Relaxed structures: Ni(111) on BiOCl(001) (matlockite structure)

The metal film is strained to fit the substrate, and the learned potential PET-MAD placed it. DFT then relaxed the substrate's upper half and the film's two nearest planes, with the rest of the film rigid.

The substrate's slab alone (20 Bi, 20 Cl and 20 O atoms), relaxed in r2SCAN+rVV10:
60
Lattice="3.8868 7.7737 0 -7.7737 3.8868 0 0 0 31.9486" pbc="T T F"
Cl -5.833 3.884 5.5
Cl -1.946 3.884 5.5
Cl 1.941 3.884 5.5
Cl -1.946 7.771 5.5
Cl 1.941 7.771 5.5
Bi -0.002 1.941 6.869
Bi -3.888 5.828 6.869
Bi -0.002 5.828 6.869
Bi -3.888 9.715 6.869
Bi -0.002 9.715 6.869
O -1.945 1.941 8.122
O -3.888 3.884 8.122
O -0.002 3.884 8.122
O -5.832 5.828 8.122
O -1.945 5.828 8.122
O 1.942 5.828 8.122
O -3.888 7.771 8.122
O -0.002 7.771 8.122
O 3.885 7.771 8.122
O -1.945 9.715 8.122
Bi -5.833 3.884 9.376
Bi -1.946 3.884 9.376
Bi 1.941 3.884 9.376
Bi -1.946 7.771 9.376
Bi 1.941 7.771 9.376
Cl -3.887 1.943 10.712
Cl 0 1.943 10.712
Cl -3.887 5.83 10.712
Cl 0 5.83 10.712
Cl -3.887 9.717 10.712
Cl -5.83 3.887 12.913
Cl -1.943 3.887 12.913
Cl 1.943 3.887 12.913
Cl -1.943 7.774 12.913
Cl 1.943 7.774 12.913
Bi -0.001 1.941 14.247
Bi -3.888 5.828 14.247
Bi -0.001 5.828 14.247
Bi -3.888 9.715 14.247
Bi -0.001 9.715 14.247
O -1.945 1.941 15.5
O -3.888 3.885 15.5
O -0.001 3.885 15.5
O -5.831 5.828 15.5
O -1.945 5.828 15.5
O 1.942 5.828 15.5
O -3.888 7.772 15.5
O -0.001 7.772 15.5
O 3.886 7.772 15.5
O -1.945 9.715 15.5
Bi -5.832 3.885 16.752
Bi -1.945 3.885 16.752
Bi 1.942 3.885 16.752
Bi -1.945 7.771 16.752
Bi 1.942 7.771 16.752
Cl -0.001 1.941 18.121
Cl -3.888 5.828 18.121
Cl -0.001 5.828 18.121
Cl -3.888 9.715 18.121
Cl -0.001 9.715 18.121

The strained film alone (60 Ni atoms), relaxed in r2SCAN+rVV10:
60
Lattice="3.8868 7.7737 0 -7.7737 3.8868 0 0 0 31.9486" pbc="T T F"
Ni -1.629 1.17 20.333
Ni 0.703 1.947 20.333
Ni -3.443 2.725 20.333
Ni -1.111 3.502 20.333
Ni -5.257 4.28 20.333
Ni 1.221 4.28 20.333
Ni -2.925 5.057 20.333
Ni -0.593 5.834 20.333
Ni -4.739 6.612 20.333
Ni 1.739 6.612 20.333
Ni -2.407 7.389 20.333
Ni -0.075 8.166 20.333
Ni -4.221 8.944 20.333
Ni -1.888 9.721 20.333
Ni -3.702 11.276 20.333
Ni -0.672 2.186 22.336
Ni -4.818 2.963 22.336
Ni -2.486 3.74 22.336
Ni -6.632 4.518 22.336
Ni -0.154 4.518 22.336
Ni -4.3 5.295 22.336
Ni 2.178 5.295 22.336
Ni -1.968 6.073 22.336
Ni -6.114 6.85 22.336
Ni 0.364 6.85 22.336
Ni -3.782 7.627 22.336
Ni 2.696 7.627 22.336
Ni -1.45 8.405 22.336
Ni 0.882 9.182 22.336
Ni -3.264 9.959 22.336
Ni -0.233 0.864 24.35
Ni -2.046 2.419 24.35
Ni -6.192 3.196 24.35
Ni 0.286 3.196 24.35
Ni -3.86 3.974 24.35
Ni -1.528 4.751 24.35
Ni -5.674 5.528 24.35
Ni 0.804 5.528 24.35
Ni -3.342 6.306 24.35
Ni 3.136 6.306 24.35
Ni -1.01 7.083 24.35
Ni -5.156 7.86 24.35
Ni 1.322 7.86 24.35
Ni -2.824 8.638 24.35
Ni -0.492 9.415 24.35
Ni -1.615 1.123 26.351
Ni 0.717 1.901 26.351
Ni -3.428 2.678 26.351
Ni -1.096 3.455 26.351
Ni -5.242 4.233 26.351
Ni 1.236 4.233 26.351
Ni -2.91 5.01 26.351
Ni -0.578 5.787 26.351
Ni -4.724 6.565 26.351
Ni 1.754 6.565 26.351
Ni -2.392 7.342 26.351
Ni -0.06 8.12 26.351
Ni -4.206 8.897 26.351
Ni -1.874 9.674 26.351
Ni -3.688 11.229 26.351
